Relaxed structures: RaAg2SiS4

Shear strain was applied to RaAg2SiS4 between [010] and [001]. The strain is the decrease of the right angle between them, in hundredths of a radian. Indices refer to the conventional cell of the ordered crystal (I222). Only the atoms relaxed in the strained cells.

RaAg2SiS4 (I222), relaxed in HSE06 (VASP):
{"group": "I222", "cell": {"a": 6.631, "b": 7.092, "c": 8.24}, "sites": [["Ag", "4i", 0, 0, 0.2995], ["Ra", "2b", 0, 0.5, 0.5], ["S", "8k", 0.183, 0.3234, 0.8515], ["Si", "2d", 0, 0.5, 0]]}

RaAg2SiS4 (I222), relaxed in r2SCAN (VASP):
{"group": "I222", "cell": {"a": 6.632, "b": 7.078, "c": 8.213}, "sites": [["Ag", "4i", 0, 0, 0.3068], ["Ra", "2b", 0, 0.5, 0.5], ["S", "8k", 0.1832, 0.3221, 0.8511], ["Si", "2d", 0, 0.5, 0]]}

RaAg2SiS4 (I222), +1.2% shear strain between [010] and [001], relaxed in HSE06 (VASP):
{"group": "C2", "cell": {"a": 10.755, "b": 6.666, "c": 6.964, "beta": 129.66}, "sites": [["Ag", "4c", 0.219, 0.4994, 0.719], ["Ra", "2a", 0, 0.5022, 0], ["S", "4c", 0.1457, 0.1822, 0.8256], ["S", "4c", 0.1491, 0.8171, 0.4706], ["Si", "2b", 0, 0.0003, 0.5]]}

RaAg2SiS4 (I222), +1.2% shear strain between [010] and [001], relaxed in PBEsol (VASP):
{"group": "C2", "cell": {"a": 10.605, "b": 6.559, "c": 6.942, "beta": 130.2}, "sites": [["Ag", "4c", 0.1939, 0.4982, 0.6931], ["Ra", "2a", 0, 0.5041, 0], ["S", "4c", 0.1492, 0.1847, 0.8326], ["S", "4c", 0.1541, 0.8148, 0.4736], ["Si", "2b", 0, 0.0005, 0.5]]}

RaAg2SiS4 (I222), +1.2% shear strain between [010] and [001], relaxed in r2SCAN (VASP):
{"group": "C2", "cell": {"a": 10.788, "b": 6.627, "c": 7.099, "beta": 130.46}, "sites": [["Ag", "4c", 0.1924, 0.4985, 0.6912], ["Ra", "2a", 0, 0.5033, 0], ["S", "4c", 0.1468, 0.1831, 0.8253], ["S", "4c", 0.151, 0.8166, 0.4745], ["Si", "2b", 0, 0.0004, 0.5]]}

RaAg2SiS4 (I222), +2.4% shear strain between [010] and [001], relaxed in HSE06 (VASP):
{"group": "C2", "cell": {"a": 10.691, "b": 6.666, "c": 6.965, "beta": 129.26}, "sites": [["Ag", "4c", 0.2179, 0.499, 0.7183], ["Ra", "2a", 0, 0.5045, 0], ["S", "4c", 0.144, 0.1819, 0.8246], ["S", "4c", 0.1509, 0.8168, 0.4731], ["Si", "2b", 0, 0.0004, 0.5]]}

RaAg2SiS4 (I222), +2.4% shear strain between [010] and [001], relaxed in PBEsol (VASP):
{"group": "C2", "cell": {"a": 10.542, "b": 6.559, "c": 6.943, "beta": 129.8}, "sites": [["Ag", "4c", 0.1935, 0.4966, 0.6917], ["Ra", "2a", 0, 0.5077, 0], ["S", "4c", 0.1469, 0.1845, 0.8315], ["S", "4c", 0.1563, 0.8146, 0.477], ["Si", "2b", 0, 0.001, 0.5]]}

RaAg2SiS4 (I222), +2.4% shear strain between [010] and [001], relaxed in r2SCAN (VASP):
{"group": "C2", "cell": {"a": 10.724, "b": 6.627, "c": 7.099, "beta": 130.07}, "sites": [["Ag", "4c", 0.1918, 0.4967, 0.6881], ["Ra", "2a", 0, 0.5056, 0], ["S", "4c", 0.1451, 0.1833, 0.8241], ["S", "4c", 0.1527, 0.8166, 0.4768], ["Si", "2b", 0, 0.0012, 0.5]]}

RaAg2SiS4 (I222), +3.6% shear strain between [010] and [001], relaxed in HSE06 (VASP):
{"group": "C2", "cell": {"a": 10.627, "b": 6.666, "c": 6.965, "beta": 128.86}, "sites": [["Ag", "4c", 0.2172, 0.4977, 0.7161], ["Ra", "2a", 0, 0.5066, 0], ["S", "4c", 0.1423, 0.1818, 0.8237], ["S", "4c", 0.1525, 0.8167, 0.4755], ["Si", "2b", 0, 0.0011, 0.5]]}

RaAg2SiS4 (I222), +3.6% shear strain between [010] and [001], relaxed in PBEsol (VASP):
{"group": "C2", "cell": {"a": 10.479, "b": 6.559, "c": 6.943, "beta": 129.4}, "sites": [["Ag", "4c", 0.1931, 0.495, 0.6909], ["Ra", "2a", 0, 0.512, 0], ["S", "4c", 0.1443, 0.1842, 0.8304], ["S", "4c", 0.1588, 0.8142, 0.4811], ["Si", "2b", 0, 0.0013, 0.5]]}

RaAg2SiS4 (I222), +3.6% shear strain between [010] and [001], relaxed in r2SCAN (VASP):
{"group": "C2", "cell": {"a": 10.659, "b": 6.627, "c": 7.1, "beta": 129.67}, "sites": [["Ag", "4c", 0.1921, 0.496, 0.6895], ["Ra", "2a", 0, 0.5091, 0], ["S", "4c", 0.1427, 0.1827, 0.8231], ["S", "4c", 0.155, 0.8161, 0.4802], ["Si", "2b", 0, 0.0012, 0.5]]}
